Relaxed structures from a DFT study of interstitial H in amorphous In-Ga oxide (In:Ga = 3:1)

They can include metastable forms and reference structures, such as a clean host or a free molecule. Learned potentials proposed many of the starting structures, and made any amorphous part.

A periodic cell (Ga18HIn54O108, charge +1), relaxed in r2SCAN:
181
Lattice="13.2629 0 0 0 13.2629 0 0 0 13.2629" pbc="T T T"
O 8.568 6.051 0.028
O 4.364 10.009 0.103
O 1.516 1.347 0.173
O 9.074 1.152 0.324
O 5.209 7.463 0.412
Ga 7.298 1.508 0.499
O 10.639 8.758 0.52
O 4.056 12.673 0.778
O 0.649 4.075 0.869
O 7.704 9.112 0.966
O 12.364 11.691 1
H 0.077 3.316 1.108
In 7.363 4.798 1.098
O 1.072 9.222 1.133
In 2.608 10.784 1.118
O 9.48 11.383 1.123
In 10.338 2.421 1.346
In 12.018 5.308 1.45
In 4.046 6.074 1.459
In 9.075 7.607 1.514
O 2.002 6.591 1.595
In 5.621 9.205 1.636
O 6.355 11.398 1.622
O 2.911 2.951 1.71
O 5.478 4.639 1.802
In 11.173 10.195 1.984
O 6.526 1.406 2.185
O 11.844 3.404 2.233
In 1.764 1.235 2.338
O 8.683 3.588 2.259
O 10.509 6.319 2.3
O 1.564 12.241 2.275
In 8.117 10.716 2.638
In 5.28 12.945 2.566
In 0.609 7.883 2.74
In 4.669 3.033 2.821
In 1.526 4.639 2.781
O 7.786 6.35 2.756
O 3.575 10.315 3.014
Ga 13.032 12.267 2.958
O 13.098 0.844 3.063
O 4.615 7.632 3.061
O 9.596 9.208 3.107
O 10.07 1.444 3.293
O 13.172 5.95 3.308
O 3.547 0.643 3.381
O 11.29 11.801 3.394
O 12.438 9.225 3.488
O 3.441 4.843 3.559
O 6.63 9.369 3.588
In 9.444 5.204 3.664
In 7.94 2.202 3.842
O 0.985 3.077 4.019
In 6.494 7.227 4.07
Ga 3.519 8.735 4.107
In 2.712 11.996 4.09
O 8.433 12.168 4.078
Ga 10.059 12.993 4.054
In 12.107 2.363 4.159
O 1.714 8.536 4.356
O 5.8 2.573 4.454
O 5.599 12.078 4.454
O 0.58 11.6 4.662
O 11.024 4.164 4.8
In 10.741 8.795 4.817
O 8.324 3.995 5.023
Ga 5.927 10.344 5.022
O 5.785 5.469 5.087
O 10.003 6.776 5.118
Ga 3.955 5.317 5.242
Ga 0.3 9.782 5.192
In 12.208 5.793 5.467
O 10.947 0.192 5.624
O 8.315 1.177 5.608
O 4.446 9.388 5.578
O 3.473 6.985 5.818
O 12.702 7.778 5.791
In 7.113 12.764 5.916
O 2.718 1.468 6.035
O 6.949 7.728 6.035
In 4.754 1.989 6.135
In 1.429 3.143 6.092
O 11.925 10.28 6.061
O 3.006 11.868 6.063
Ga 6.948 4.562 6.153
O 12.641 2.459 6.252
O 3.583 3.952 6.431
O 0.889 5.26 6.484
In 1.471 7.399 6.484
O 9.537 9.245 6.53
O 6.955 10.696 6.483
In 9.905 3.999 6.629
In 12.327 12.264 6.689
In 8.816 7.21 6.832
O 1.379 9.486 6.774
Ga 2.421 0.031 7.048
O 5.5 0.313 7.002
Ga 9.688 0.663 6.999
In 5.103 7.79 7.01
O 6.24 3.258 7.262
O 8.218 5.198 7.385
O 11.233 5.403 7.356
O 8.656 12.449 7.427
In 3.07 10.396 7.524
Ga 8.531 10.539 7.54
O 0.654 0.093 7.666
O 9.455 2.378 7.821
In 11.414 9.377 7.962
O 5.342 6.048 8.109
O 11.19 0.245 8.208
In 12.568 1.908 8.25
O 1.177 3.096 8.287
O 4.659 9.353 8.324
In 4.539 4.086 8.377
Ga 1.216 5.08 8.48
O 1.907 6.868 8.467
O 10.014 7.536 8.539
O 12.531 11.137 8.621
O 3.075 12.4 8.57
O 7.528 9.071 8.786
O 4.048 2.023 8.852
In 7.686 2.978 8.879
Ga 11.556 6.345 8.941
In 4.986 0.076 9.02
O 12.542 7.962 8.976
O 9.84 10.465 8.953
O 6.424 11.795 9.307
O 12.93 5.111 9.442
Ga 6.052 10.007 9.399
O 1.966 10.173 9.55
In 0.982 12.141 9.484
O 2.887 4.597 9.656
O 6.697 1.328 9.842
Ga 8.822 8.2 9.79
In 1.141 8.193 9.925
In 10.948 12.044 9.871
In 2.366 2.505 9.996
O 6.028 4.011 10.014
In 6.208 6.101 9.968
O 12.153 2.193 10.263
O 8.086 6.553 10.358
O 8.926 3.48 10.514
O 1.731 0.614 10.612
In 7.655 12.901 10.688
O 11.061 6.206 10.812
O 9.65 0.194 10.916
O 4.569 6.629 11.049
O 5.286 9.508 10.998
O 12.807 12.522 11.026
In 3.312 10.494 11.133
Ga 3.027 5.617 11.221
O 4.359 12.345 11.158
In 10.347 2.195 11.311
O 1.328 6.376 11.288
O 9.543 8.637 11.358
In 5.732 2.466 11.459
In 12.824 4.858 11.521
O 1.088 3.309 11.616
In 9.331 5.247 11.561
O 13.2 8.955 11.682
In 0.055 1.27 11.823
O 2.754 8.524 11.762
O 3.693 2.255 11.912
O 10.81 11.099 11.912
O 7.496 11.246 11.915
In 11.395 7.94 12.005
Ga 4.588 8.187 12.115
In 3.008 0.209 12.381
O 6.433 0.543 12.439
In 13.038 10.925 12.441
O 10.953 3.999 12.543
O 1.883 11.457 12.454
In 8.986 10.071 12.727
O 3.246 4.897 12.907
In 5.686 11.746 12.861
O 11.558 1.285 12.983
O 6.975 3.178 12.999
In 1.26 7.625 13.027
Ga 2.354 3.232 13.122
O 12.626 6.489 13.123
In 10.499 12.761 13.193

A periodic cell (Ga18HIn54O108, charge +1), relaxed in HSE06:
181
Lattice="13.2629 0 0 0 13.2629 0 0 0 13.2629" pbc="T T T"
O 8.578 6.021 0.011
O 4.356 10.03 0.1
O 1.511 1.315 0.151
O 9.07 1.085 0.437
O 5.198 7.49 0.39
Ga 7.3 1.48 0.523
O 10.64 8.753 0.515
O 4.018 12.692 0.788
O 0.701 4.052 0.92
O 7.712 9.101 0.947
O 12.314 11.683 0.91
In 7.397 4.778 1.096
O 1.077 9.192 1.129
In 2.588 10.764 1.109
O 9.476 11.361 1.095
H 0.094 3.329 1.177
In 10.334 2.373 1.394
In 4.057 6.096 1.427
In 12.045 5.33 1.481
In 9.08 7.606 1.496
O 2.026 6.595 1.598
In 5.64 9.213 1.604
O 6.345 11.397 1.613
O 2.946 2.858 1.722
O 5.496 4.674 1.762
In 11.191 10.214 1.96
O 6.499 1.397 2.196
O 11.851 3.404 2.182
In 1.843 1.098 2.253
O 8.678 3.563 2.283
O 10.474 6.277 2.262
O 1.506 12.152 2.303
In 8.126 10.718 2.609
In 5.267 12.926 2.577
In 4.698 3.086 2.786
In 1.543 4.672 2.799
O 7.8 6.353 2.759
In 0.621 7.912 2.753
O 4.635 7.628 3.038
O 3.582 10.315 2.991
O 9.616 9.229 3.08
Ga 13.052 12.301 3.105
O 13.23 0.873 3.157
O 10.165 1.471 3.349
O 13.175 5.993 3.268
O 11.304 11.848 3.348
O 3.512 0.508 3.411
O 3.462 4.836 3.547
O 12.434 9.244 3.488
O 6.649 9.361 3.554
In 9.449 5.228 3.684
In 7.915 2.232 3.856
O 8.458 12.148 4.047
In 12.15 2.423 4.149
O 0.906 3.26 4.121
In 6.496 7.23 4.052
Ga 3.546 8.738 4.074
In 2.696 11.917 4.11
Ga 10.056 13.008 4.068
O 1.748 8.568 4.334
O 5.766 2.583 4.434
O 5.643 12.057 4.443
O 0.576 11.577 4.746
O 11.036 4.21 4.809
In 10.728 8.847 4.801
O 8.328 4.011 5.027
Ga 5.963 10.324 5.004
O 5.797 5.476 5.084
O 10.047 6.826 5.108
Ga 3.972 5.305 5.236
Ga 0.308 9.72 5.234
O 8.327 1.142 5.542
In 12.227 5.815 5.486
O 4.492 9.352 5.534
O 10.924 0.097 5.664
O 12.81 7.767 5.748
O 3.479 6.958 5.835
In 7.105 12.765 5.899
O 6.955 7.72 6.016
O 2.71 1.492 6.063
In 4.74 2.018 6.125
In 1.41 3.155 6.137
O 11.934 10.236 6.089
O 3.024 11.853 6.076
Ga 6.964 4.6 6.17
O 12.619 2.446 6.267
O 3.6 3.954 6.437
O 0.887 5.265 6.545
In 1.512 7.378 6.526
O 9.53 9.27 6.519
O 6.969 10.703 6.469
In 9.913 4.024 6.637
In 12.324 12.229 6.714
In 8.836 7.247 6.804
O 1.428 9.457 6.786
Ga 2.417 0.025 7.03
O 5.513 0.359 6.981
Ga 9.683 0.653 7.003
In 5.116 7.781 6.993
O 6.255 3.288 7.269
O 8.251 5.256 7.347
O 11.234 5.433 7.355
O 8.61 12.48 7.433
Ga 8.528 10.564 7.537
In 3.068 10.407 7.557
O 0.653 0.073 7.658
O 9.407 2.386 7.77
In 11.388 9.399 7.996
O 5.342 6.051 8.121
O 11.179 0.253 8.218
In 12.582 1.876 8.241
O 1.164 3.094 8.314
O 4.673 9.36 8.279
In 4.537 4.085 8.383
Ga 1.201 5.083 8.514
O 1.898 6.872 8.514
O 9.999 7.567 8.535
O 12.529 11.15 8.627
O 3.077 12.416 8.564
O 7.535 9.11 8.808
O 4.041 2.033 8.86
In 7.665 2.936 8.886
Ga 11.549 6.372 8.942
O 9.847 10.523 8.922
In 4.987 0.097 8.984
O 12.541 7.98 8.955
O 6.385 11.812 9.32
Ga 6.035 10.018 9.391
O 12.911 5.13 9.463
In 0.981 12.15 9.48
O 1.959 10.187 9.57
O 2.882 4.588 9.664
Ga 8.795 8.18 9.797
O 6.67 1.322 9.862
In 1.123 8.2 9.938
In 10.932 12.082 9.87
In 2.364 2.504 10.008
O 6.014 3.995 10.026
In 6.189 6.075 9.98
O 12.164 2.156 10.239
O 8.056 6.548 10.364
O 8.916 3.475 10.485
O 1.719 0.619 10.609
In 7.63 12.896 10.702
O 11.034 6.247 10.799
O 9.607 0.232 10.886
O 5.24 9.49 10.963
O 12.807 12.523 11.011
O 4.559 6.601 11.061
Ga 3.012 5.598 11.234
In 3.295 10.489 11.16
O 4.34 12.327 11.178
In 10.361 2.203 11.263
O 1.324 6.37 11.305
O 9.533 8.652 11.347
In 5.729 2.46 11.483
In 12.809 4.855 11.52
In 9.335 5.238 11.531
O 1.078 3.303 11.635
O 13.175 8.945 11.681
In 0.041 1.269 11.818
O 2.736 8.518 11.773
O 3.692 2.244 11.914
O 10.764 11.132 11.863
O 7.457 11.243 11.916
In 11.374 7.936 12.014
Ga 4.569 8.177 12.088
In 3.001 0.2 12.356
O 10.966 3.996 12.424
In 13.016 10.923 12.396
O 6.431 0.539 12.454
O 1.863 11.444 12.46
In 8.97 10.084 12.703
O 3.243 4.875 12.918
In 5.66 11.765 12.871
O 11.528 1.29 12.954
O 6.984 3.148 13.018
In 1.246 7.606 13.033
Ga 2.346 3.217 13.143
O 12.617 6.463 13.119
In 10.521 12.746 13.202

A periodic cell (Ga18In54O108), relaxed in r2SCAN:
180
Lattice="13.2629 0 0 0 13.2629 0 0 0 13.2629" pbc="T T T"
O 8.536 6.042 0.011
O 4.356 10.004 0.123
O 1.493 1.362 0.182
O 9.045 1.116 0.329
O 5.197 7.452 0.424
Ga 7.275 1.5 0.527
O 10.643 8.763 0.502
O 4.049 12.665 0.791
O 0.665 4.19 0.909
O 7.72 9.065 0.988
O 12.33 11.717 0.998
In 7.362 4.787 1.12
O 1 9.27 1.132
In 2.587 10.789 1.136
O 9.471 11.368 1.127
In 11.99 5.055 1.17
In 10.32 2.278 1.448
In 4.015 6.066 1.481
In 9.142 7.557 1.519
O 2.015 6.703 1.604
In 5.629 9.183 1.642
O 6.348 11.375 1.644
O 2.91 2.919 1.719
O 5.482 4.666 1.857
In 11.181 10.186 1.975
O 6.5 1.379 2.206
O 10.602 6.201 2.165
O 8.645 3.525 2.255
O 1.528 12.253 2.284
In 1.704 1.276 2.358
O 11.639 3.434 2.393
In 8.123 10.68 2.642
In 5.249 12.927 2.585
In 4.64 3.041 2.831
In 1.425 4.637 2.789
O 7.864 6.312 2.771
In 0.583 7.87 2.754
O 3.55 10.324 3.031
Ga 13.007 12.269 2.971
O 13.03 0.844 3.058
O 4.628 7.632 3.077
O 9.617 9.172 3.09
O 9.969 1.364 3.34
O 3.51 0.627 3.39
O 11.276 11.773 3.41
O 3.38 4.854 3.544
O 13.221 5.99 3.487
O 12.44 9.236 3.509
In 9.579 5.107 3.59
O 6.643 9.347 3.597
In 7.905 2.188 3.871
O 0.989 3.031 4.044
In 6.531 7.192 4.048
Ga 3.514 8.73 4.115
In 2.679 12.007 4.105
O 8.436 12.069 4.149
Ga 10.036 12.933 4.105
In 12.121 2.359 4.213
O 1.704 8.555 4.373
O 5.774 2.576 4.467
O 5.601 12.069 4.469
O 0.565 11.621 4.686
In 10.752 8.803 4.816
O 11.048 4.135 4.883
O 8.346 3.997 5.004
Ga 5.938 10.332 5.021
O 5.775 5.457 5.072
O 10.053 6.759 5.059
Ga 3.938 5.323 5.216
Ga 0.296 9.795 5.216
In 12.221 5.825 5.466
O 10.938 0.192 5.647
O 8.284 1.161 5.646
O 4.452 9.389 5.58
O 3.477 6.992 5.81
O 12.677 7.83 5.883
In 7.101 12.741 5.949
O 2.721 1.468 6.049
O 6.972 7.696 6.02
In 1.441 3.148 6.116
Ga 6.96 4.554 6.121
O 11.916 10.32 6.071
O 2.996 11.872 6.08
In 4.754 1.992 6.169
O 12.671 2.422 6.293
O 3.586 3.966 6.426
O 0.904 5.266 6.511
In 1.476 7.411 6.481
O 9.529 9.233 6.503
O 6.941 10.674 6.506
In 9.901 3.999 6.65
In 12.336 12.286 6.717
In 8.861 7.181 6.786
O 1.382 9.501 6.797
O 5.493 0.302 7.023
Ga 9.677 0.658 7.026
In 5.123 7.797 6.993
Ga 2.431 0.039 7.073
O 6.25 3.271 7.261
O 8.218 5.198 7.37
O 11.219 5.433 7.351
O 8.662 12.427 7.447
In 3.076 10.405 7.544
Ga 8.537 10.514 7.54
O 0.664 0.101 7.698
O 9.443 2.379 7.844
In 11.452 9.372 7.945
O 5.34 6.07 8.118
O 11.189 0.253 8.234
In 12.594 1.909 8.294
O 1.2 3.1 8.317
O 4.667 9.351 8.325
In 4.549 4.107 8.371
Ga 1.247 5.093 8.483
O 1.924 6.892 8.466
O 10.025 7.556 8.509
O 12.546 11.145 8.64
O 3.085 12.411 8.592
O 4.05 2.036 8.803
O 7.531 9.096 8.79
In 7.685 2.992 8.9
Ga 11.565 6.364 8.926
O 9.865 10.438 8.942
In 4.986 0.092 9.047
O 12.548 7.978 9.019
O 6.417 11.807 9.334
O 12.943 5.128 9.412
Ga 6.047 10.016 9.409
In 0.986 12.155 9.519
O 1.98 10.191 9.564
O 2.908 4.612 9.665
Ga 8.838 8.213 9.762
O 6.705 1.338 9.86
In 1.167 8.206 9.936
In 10.95 12.028 9.88
In 2.407 2.515 10.034
O 6.042 4.026 10.016
In 6.206 6.122 9.976
O 12.138 2.203 10.293
O 8.099 6.554 10.311
O 1.715 0.63 10.626
O 8.933 3.484 10.554
In 7.647 12.904 10.722
O 11.054 6.222 10.776
O 9.65 0.184 10.936
O 5.282 9.514 11.01
O 4.573 6.639 11.065
O 12.793 12.535 11.056
Ga 3.046 5.607 11.249
In 3.311 10.517 11.161
O 4.354 12.361 11.181
O 1.358 6.39 11.283
In 10.343 2.2 11.354
O 9.528 8.617 11.355
In 5.728 2.475 11.473
In 12.866 4.911 11.478
O 1.072 3.333 11.61
In 9.34 5.28 11.551
O 13.214 8.986 11.666
O 2.748 8.544 11.777
In 0.046 1.294 11.856
O 3.708 2.246 11.851
O 10.802 11.069 11.904
O 7.494 11.236 11.939
In 11.41 7.968 11.97
Ga 4.576 8.197 12.136
In 3.017 0.263 12.409
O 6.431 0.531 12.456
O 11.023 4.073 12.548
In 13.052 10.931 12.467
O 1.885 11.482 12.471
In 8.974 10.038 12.742
O 3.256 4.888 12.93
In 5.679 11.743 12.883
O 11.521 1.289 12.999
O 6.951 3.168 13.027
In 1.245 7.641 13.044
O 12.619 6.536 13.062
Ga 2.135 3.356 13.242
In 10.477 12.735 13.163

A periodic cell (Ga18In54O108), relaxed in HSE06:
180
Lattice="13.2629 0 0 0 13.2629 0 0 0 13.2629" pbc="T T T"
Ga 2.103 3.362 0.017
O 8.539 6.011 0.002
O 4.345 10.026 0.12
O 1.498 1.355 0.168
O 9.059 1.094 0.345
O 5.177 7.482 0.41
Ga 7.287 1.472 0.538
O 10.638 8.76 0.493
O 4.034 12.691 0.798
O 12.29 11.698 0.919
O 0.669 4.201 0.954
O 7.731 9.053 0.969
In 7.378 4.768 1.122
In 11.973 5.026 1.141
O 1.008 9.238 1.14
In 2.567 10.771 1.131
O 9.466 11.356 1.104
In 10.3 2.246 1.48
In 4.013 6.097 1.457
In 9.149 7.553 1.506
O 2.02 6.703 1.607
In 5.646 9.193 1.612
O 6.339 11.367 1.637
O 2.909 2.866 1.745
O 5.481 4.701 1.824
In 11.196 10.198 1.952
O 10.581 6.157 2.131
O 6.546 1.327 2.221
In 1.766 1.166 2.301
O 8.644 3.518 2.265
O 1.484 12.187 2.304
O 11.649 3.399 2.362
In 8.13 10.676 2.615
In 5.25 12.921 2.592
In 4.621 3.133 2.838
In 1.417 4.673 2.817
O 7.874 6.317 2.772
In 0.595 7.891 2.773
O 3.548 10.318 3.012
O 4.64 7.629 3.061
O 9.636 9.185 3.064
Ga 13.033 12.282 3.108
O 13.142 0.856 3.162
O 3.481 0.517 3.408
O 9.976 1.357 3.358
O 11.29 11.806 3.369
O 13.225 6.03 3.496
O 12.434 9.249 3.509
O 3.382 4.867 3.551
In 9.576 5.122 3.597
O 6.658 9.335 3.566
In 7.898 2.184 3.867
In 6.527 7.191 4.032
O 0.956 3.162 4.132
Ga 3.533 8.734 4.091
In 2.678 11.938 4.119
O 8.459 12.024 4.138
Ga 10.028 12.929 4.112
In 12.181 2.423 4.208
O 5.736 2.562 4.433
O 1.732 8.566 4.368
O 5.634 12.049 4.456
O 0.577 11.584 4.745
In 10.743 8.846 4.799
O 11.058 4.171 4.876
O 8.352 3.989 4.994
O 10.089 6.798 5.047
Ga 5.971 10.313 5.001
O 5.786 5.451 5.06
Ga 3.952 5.323 5.227
Ga 0.3 9.739 5.262
In 12.238 5.858 5.464
O 4.492 9.36 5.542
O 8.277 1.127 5.604
O 10.916 0.125 5.672
O 3.49 6.975 5.843
O 12.756 7.841 5.863
In 7.089 12.733 5.939
O 6.974 7.682 6.001
O 2.721 1.494 6.079
Ga 6.982 4.571 6.12
O 11.922 10.3 6.097
O 3.011 11.863 6.09
In 4.75 2.015 6.162
In 1.43 3.161 6.163
O 12.651 2.427 6.312
O 3.605 3.97 6.437
In 1.512 7.399 6.519
O 9.529 9.248 6.49
O 6.955 10.672 6.492
In 9.918 4.021 6.642
O 0.91 5.276 6.556
In 12.32 12.269 6.748
In 8.877 7.209 6.755
O 1.427 9.48 6.814
O 5.502 0.337 7.007
Ga 9.662 0.654 7.019
In 5.139 7.798 6.986
Ga 2.424 0.036 7.055
O 6.268 3.295 7.263
O 8.252 5.24 7.321
O 11.229 5.46 7.338
O 8.626 12.447 7.45
Ga 8.539 10.531 7.533
In 3.076 10.421 7.573
O 0.66 0.088 7.688
O 9.409 2.393 7.796
In 11.434 9.393 7.972
O 5.34 6.081 8.137
O 11.177 0.265 8.236
In 12.598 1.892 8.294
O 1.187 3.102 8.347
O 4.683 9.368 8.286
In 4.558 4.109 8.376
Ga 1.237 5.101 8.509
O 1.91 6.9 8.509
O 10.006 7.572 8.502
O 12.545 11.161 8.648
O 3.084 12.43 8.586
O 4.054 2.05 8.809
O 7.538 9.13 8.814
In 7.682 2.959 8.906
Ga 11.555 6.384 8.921
O 9.877 10.487 8.907
In 4.987 0.112 9.017
O 12.539 7.995 9.009
O 6.382 11.823 9.349
O 12.927 5.148 9.424
Ga 6.035 10.028 9.408
In 0.986 12.168 9.514
O 1.974 10.207 9.587
O 2.91 4.606 9.671
Ga 8.813 8.188 9.768
O 6.698 1.333 9.87
In 1.148 8.218 9.949
In 10.936 12.058 9.876
In 2.417 2.516 10.045
O 6.051 4.013 10.019
In 6.188 6.101 9.993
O 12.139 2.185 10.282
O 8.07 6.549 10.328
O 8.944 3.476 10.546
O 1.707 0.64 10.626
In 7.63 12.895 10.733
O 11.026 6.243 10.764
O 9.617 0.21 10.899
O 5.237 9.495 10.979
O 12.795 12.538 11.039
O 4.565 6.609 11.088
In 3.294 10.515 11.19
O 4.337 12.344 11.201
In 10.352 2.19 11.34
Ga 3.03 5.588 11.263
O 1.356 6.388 11.298
O 9.528 8.635 11.338
In 5.74 2.466 11.483
In 12.863 4.917 11.471
In 9.341 5.271 11.537
O 1.066 3.336 11.632
O 13.19 8.979 11.669
In 0.043 1.295 11.847
O 3.731 2.223 11.825
O 2.727 8.54 11.79
O 10.761 11.1 11.861
O 7.459 11.226 11.937
In 11.392 7.96 11.975
Ga 4.553 8.191 12.114
In 3.023 0.265 12.392
In 13.035 10.933 12.423
O 6.439 0.523 12.459
O 11.048 4.083 12.509
O 1.866 11.474 12.483
In 8.963 10.048 12.722
O 3.241 4.867 12.944
In 5.659 11.759 12.892
O 11.515 1.287 12.976
O 6.946 3.142 13.048
O 12.609 6.519 13.05
In 1.226 7.626 13.053
In 10.504 12.722 13.171

A periodic cell (Ga18HIn54O108, charge +1), relaxed in r2SCAN:
181
Lattice="13.2629 0 0 0 13.2629 0 0 0 13.2629" pbc="T T T"
O 4.367 10.009 0.131
O 1.493 1.353 0.181
O 9.06 1.145 0.292
O 5.214 7.448 0.414
Ga 7.286 1.514 0.482
O 10.64 8.772 0.512
O 4.049 12.671 0.797
O 0.646 4.196 0.904
O 7.725 9.076 0.995
O 12.329 11.724 1.03
In 7.348 4.822 1.075
O 0.987 9.287 1.118
In 2.598 10.794 1.148
In 11.975 5.062 1.168
O 9.464 11.386 1.151
In 10.329 2.276 1.45
In 4.009 6.084 1.468
In 9.141 7.569 1.524
O 2.008 6.717 1.602
In 5.644 9.181 1.633
O 2.875 2.925 1.714
O 6.354 11.39 1.655
O 5.479 4.676 1.83
In 11.17 10.195 1.988
O 6.501 1.381 2.156
O 8.655 3.568 2.197
O 10.604 6.217 2.174
In 1.698 1.262 2.348
O 1.519 12.25 2.311
O 11.629 3.439 2.404
In 5.24 12.936 2.583
In 0.569 7.883 2.747
In 8.115 10.712 2.669
In 4.601 3.076 2.801
In 1.417 4.656 2.777
O 7.861 6.317 2.761
O 3.542 10.331 3.042
Ga 12.999 12.277 2.987
O 13.014 0.857 3.073
O 4.627 7.639 3.068
O 9.605 9.203 3.109
O 3.505 0.629 3.397
O 9.865 1.371 3.351
O 11.267 11.788 3.437
O 3.376 4.867 3.526
O 13.216 6.001 3.487
O 12.435 9.252 3.514
In 9.574 5.121 3.59
O 6.649 9.344 3.596
In 7.84 2.253 3.715
In 6.528 7.189 4.041
O 0.996 3.057 4.053
Ga 3.501 8.728 4.103
In 2.677 12.011 4.123
Ga 10.038 12.948 4.111
In 12.164 2.409 4.217
O 8.403 12.143 4.183
O 5.742 2.572 4.41
O 1.694 8.557 4.369
O 5.577 12.04 4.464
O 0.543 11.643 4.729
In 10.747 8.81 4.822
O 11.053 4.146 4.882
O 8.337 3.974 4.987
O 5.776 5.443 5.047
Ga 5.914 10.297 5.016
O 10.054 6.762 5.062
Ga 3.939 5.317 5.202
Ga 0.292 9.785 5.225
In 12.225 5.84 5.468
O 8.039 1.267 5.609
O 4.436 9.365 5.582
O 10.868 0.177 5.705
O 3.473 6.974 5.811
O 12.681 7.84 5.883
In 7.053 12.669 5.942
O 2.696 1.454 6.043
O 6.974 7.659 6.023
In 4.718 1.979 6.105
In 1.44 3.155 6.125
Ga 6.97 4.59 6.122
O 11.909 10.318 6.077
O 3.011 11.866 6.092
H 7.632 1.897 6.225
O 12.664 2.411 6.311
O 3.602 3.945 6.404
O 0.906 5.266 6.52
In 1.48 7.41 6.487
O 9.523 9.231 6.508
O 6.931 10.627 6.506
In 9.926 3.985 6.646
In 12.388 12.272 6.693
In 8.871 7.178 6.793
O 1.386 9.499 6.799
O 5.512 0.335 7.008
In 5.118 7.774 6.99
Ga 2.441 0.031 7.087
Ga 9.783 0.566 7.202
O 6.303 3.224 7.207
O 8.245 5.176 7.37
O 11.221 5.43 7.353
O 8.616 12.442 7.41
In 3.083 10.392 7.553
Ga 8.529 10.493 7.552
O 0.676 0.096 7.709
O 9.353 2.317 7.746
In 11.456 9.373 7.953
O 5.373 6.025 8.083
O 11.258 0.231 8.305
In 12.655 1.909 8.323
O 1.224 3.101 8.32
In 4.562 4.073 8.347
O 4.679 9.331 8.323
Ga 1.26 5.101 8.493
O 1.938 6.895 8.471
O 10.031 7.558 8.516
O 12.57 11.132 8.643
O 3.104 12.405 8.599
O 4.058 2.028 8.807
O 7.548 9.099 8.799
In 7.688 3.009 8.923
Ga 11.573 6.359 8.929
O 9.877 10.482 8.919
In 5 0.09 9.037
O 12.556 7.971 9.01
O 6.428 11.799 9.317
O 12.948 5.116 9.411
Ga 6.05 10.008 9.41
In 0.998 12.14 9.534
O 1.998 10.185 9.57
O 2.927 4.609 9.656
O 6.719 1.332 9.849
Ga 8.833 8.184 9.776
In 1.169 8.209 9.936
In 10.992 11.988 9.934
In 2.42 2.517 10.044
O 6.044 4.015 9.996
In 6.198 6.112 9.963
O 12.14 2.196 10.306
O 8.094 6.531 10.306
O 8.982 3.483 10.519
O 1.715 0.63 10.618
In 7.656 12.894 10.718
O 11.06 6.222 10.778
O 9.663 0.171 10.927
O 5.29 9.51 11.011
O 4.575 6.636 11.053
O 12.816 12.507 11.089
Ga 3.045 5.607 11.242
In 3.322 10.512 11.173
O 4.364 12.358 11.185
O 1.358 6.39 11.277
In 10.347 2.183 11.38
O 9.532 8.629 11.351
In 5.718 2.465 11.456
In 12.869 4.912 11.481
In 9.352 5.272 11.549
O 1.074 3.332 11.609
O 13.214 8.986 11.665
O 2.756 8.539 11.787
In 0.052 1.282 11.861
O 3.708 2.243 11.853
O 10.811 11.058 11.939
O 7.496 11.237 11.943
In 11.407 7.972 11.976
Ga 4.585 8.189 12.129
In 3.02 0.259 12.405
O 6.434 0.533 12.435
In 13.078 10.911 12.517
O 1.9 11.483 12.484
O 11.017 4.066 12.558
In 8.971 10.041 12.754
O 3.247 4.893 12.928
In 5.684 11.748 12.888
O 11.538 1.279 13.02
O 6.959 3.184 12.986
In 1.243 7.642 13.039
O 12.616 6.539 13.062
Ga 2.118 3.366 13.24
In 10.489 12.732 13.181
O 8.549 6.067 13.257
